Relaxed surfaces of BaMnO3 (P63cm)

Miller indices refer to the conventional cell with roughly a = 9.9 Å, c = 4.9 Å. A slab's termination, or an adsorbate's site, needn't be the most stable one. Unless it was free, the lattice is the bulk crystal's, which may come from another functional.

A (11-20) slab (18 Ba, 18 Mn and 54 O atoms), relaxed in r2SCAN:
90
Lattice="4.8183 0 0 0 17.1454 0 0 0 29.002" pbc="T T F"
Ba 3.524 0 8.137
O 3.446 2.857 8.086
Ba 3.553 5.715 8.135
O 3.699 8.573 8.087
Ba 3.555 11.431 8.135
O 3.464 14.288 8.086
O 1.032 1.548 8.827
O 1.03 4.167 8.828
O 1.299 7.264 8.83
O 1.298 9.882 8.829
O 1.049 12.979 8.828
O 1.051 15.597 8.827
Mn 2.225 2.859 9.504
Mn 4.665 2.856 9.511
Mn 0.102 8.573 9.504
Mn 2.482 8.573 9.515
Mn 2.243 14.286 9.506
Mn 4.683 14.289 9.511
O 3.439 1.583 10.261
O 3.441 4.133 10.26
O 3.708 7.299 10.261
O 3.708 9.847 10.261
O 3.46 13.013 10.26
O 3.458 15.562 10.261
O 1.034 2.857 11.005
O 1.295 8.573 11.006
O 1.052 14.288 11.006
Ba 1.148 0 11.235
Ba 1.129 5.713 11.238
Ba 1.127 11.433 11.237
Ba 3.549 2.86 12.824
Ba 3.536 8.572 12.828
Ba 3.547 14.286 12.823
O 3.756 0.001 13.032
O 3.414 5.715 13.032
O 3.39 11.43 13.032
O 1.349 1.27 13.772
O 1.003 4.445 13.773
O 1.003 6.985 13.772
O 0.979 10.161 13.771
O 0.979 12.701 13.773
O 1.349 15.876 13.773
Mn 0.137 0 14.501
Mn 2.546 0 14.5
Mn 2.213 5.715 14.501
Mn 4.622 5.715 14.501
Mn 2.19 11.431 14.501
Mn 4.599 11.431 14.501
O 3.759 1.27 15.23
O 3.412 4.445 15.229
O 3.413 6.985 15.23
O 3.389 10.161 15.23
O 3.388 12.701 15.229
O 3.759 15.876 15.229
O 1.347 0.001 15.969
O 1.004 5.715 15.97
O 0.981 11.43 15.97
Ba 1.14 2.86 16.178
Ba 1.127 8.572 16.174
Ba 1.138 14.286 16.179
Ba 3.557 0 17.767
Ba 3.538 5.713 17.764
Ba 3.537 11.433 17.764
O 3.444 2.857 17.997
O 3.705 8.573 17.996
O 3.462 14.288 17.996
O 1.031 1.583 18.741
O 1.032 4.133 18.742
O 1.3 7.299 18.741
O 1.3 9.847 18.741
O 1.051 13.013 18.741
O 1.049 15.562 18.741
Mn 2.256 2.856 19.491
Mn 4.635 2.859 19.498
Mn 0.073 8.573 19.487
Mn 2.512 8.573 19.498
Mn 2.274 14.289 19.491
Mn 4.652 14.287 19.496
O 3.442 1.548 20.175
O 3.44 4.167 20.174
O 3.709 7.264 20.172
O 3.709 9.882 20.173
O 3.458 12.979 20.174
O 3.46 15.597 20.174
Ba 1.115 0 20.865
O 1.038 2.857 20.916
Ba 1.144 5.715 20.866
O 1.291 8.573 20.915
Ba 1.147 11.431 20.866
O 1.055 14.288 20.915

A (21-30) slab (24 Ba, 24 Mn and 72 O atoms), relaxed in r2SCAN with the first 58 atoms held:
120
Lattice="4.8183 0 0 0 26.1901 0 0 0 30.5601" pbc="T T F"
O 3.779 1.594 12.221
O 3.405 11.988 12.46
Mn 2.205 7.483 12.58
Mn 4.615 7.483 12.58
Ba 1.14 16.21 12.582
Ba 3.549 24.94 12.579
O 1.37 2.978 12.701
O 0.995 13.371 12.94
O 3.405 8.868 13.061
O 1.37 0.486 13.18
O 3.405 22.171 13.301
O 3.405 6.374 13.539
Mn 0.158 1.871 13.66
Mn 2.567 1.871 13.66
Ba 1.14 10.6 13.657
Ba 3.549 19.331 13.663
O 0.995 23.557 13.781
O 0.995 7.761 14.019
O 3.779 3.255 14.14
O 0.995 21.064 14.259
O 3.405 16.56 14.38
O 3.779 0.763 14.619
Ba 1.14 4.992 14.741
Ba 3.549 13.721 14.738
Mn 2.205 22.449 14.74
Mn 4.615 22.449 14.74
O 0.995 17.944 14.86
O 1.37 2.148 15.099
O 3.405 23.834 15.219
O 0.995 15.451 15.341
O 3.779 10.947 15.461
O 3.405 21.341 15.7
Ba 3.549 8.103 15.819
Mn 2.205 16.836 15.82
Mn 4.615 16.836 15.82
Ba 1.14 25.564 15.822
O 1.37 12.332 15.941
O 0.995 22.725 16.18
O 3.405 18.221 16.301
O 1.37 9.84 16.421
O 3.405 5.334 16.541
O 3.405 15.728 16.779
Ba 3.549 2.495 16.903
Mn 0.158 11.224 16.9
Mn 2.567 11.224 16.9
Ba 1.14 19.954 16.897
O 0.995 6.721 17.021
O 0.995 17.114 17.259
O 3.779 12.609 17.38
O 0.995 4.227 17.499
O 3.405 25.914 17.621
O 3.779 10.117 17.859
Mn 2.205 5.612 17.98
Mn 4.615 5.612 17.98
Ba 1.14 14.345 17.981
Ba 3.549 23.075 17.978
O 0.995 1.108 18.1
O 1.37 11.501 18.339
O 3.514 23.85 8.019
Ba 3.563 21.228 8.499
O 1.105 25.34 8.503
O 3.713 18.366 8.997
O 1.104 22.819 8.972
Mn 2.316 24.223 9.353
Mn 4.714 24.23 9.355
Ba 3.577 15.66 9.531
O 1.312 19.793 9.48
O 3.513 25.648 9.903
O 1.312 17.224 9.963
O 3.411 12.772 10.074
Ba 1.137 0.811 10.402
Mn 0.115 18.65 10.385
Mn 2.495 18.652 10.399
O 3.514 23.119 10.395
O 0.994 14.204 10.536
Ba 3.503 10.081 10.634
O 3.722 20.026 10.894
O 1.104 24.542 10.877
O 0.997 11.639 11.061
O 3.409 7.195 11.176
O 3.722 17.53 11.371
Mn 2.19 13.081 11.459
Mn 4.631 13.081 11.471
Ba 1.132 21.813 11.539
O 0.996 8.61 11.657
Ba 3.536 4.507 11.753
O 3.406 14.462 11.937
O 1.31 18.924 11.861
O 0.997 6.05 12.157
O 3.405 7.045 18.403
O 0.997 24.823 18.622
O 3.719 20.362 18.699
Ba 1.127 8.588 18.806
O 3.405 4.485 18.903
Ba 3.54 17.472 19.021
Mn 2.222 0.014 19.089
Mn 4.599 0.014 19.101
O 1.313 21.756 19.189
O 1 5.9 19.384
O 3.407 1.456 19.499
O 3.507 14.743 19.683
O 1.313 19.26 19.666
Ba 1.095 3.014 19.926
O 3.404 25.081 20.024
Ba 3.543 12.285 20.158
O 1.099 16.167 20.165
Mn 0.086 20.634 20.161
Mn 2.525 20.636 20.175
O 1.002 0.323 20.486
O 3.721 22.061 20.597
O 1.098 13.637 20.658
Ba 1.168 23.626 21.029
O 3.721 19.493 21.08
Mn 2.299 15.055 21.205
Mn 4.719 15.063 21.207
O 3.507 16.467 21.588
O 1.304 20.92 21.563
O 3.509 13.946 22.057
Ba 1.152 18.058 22.061
O 1.099 15.436 22.542
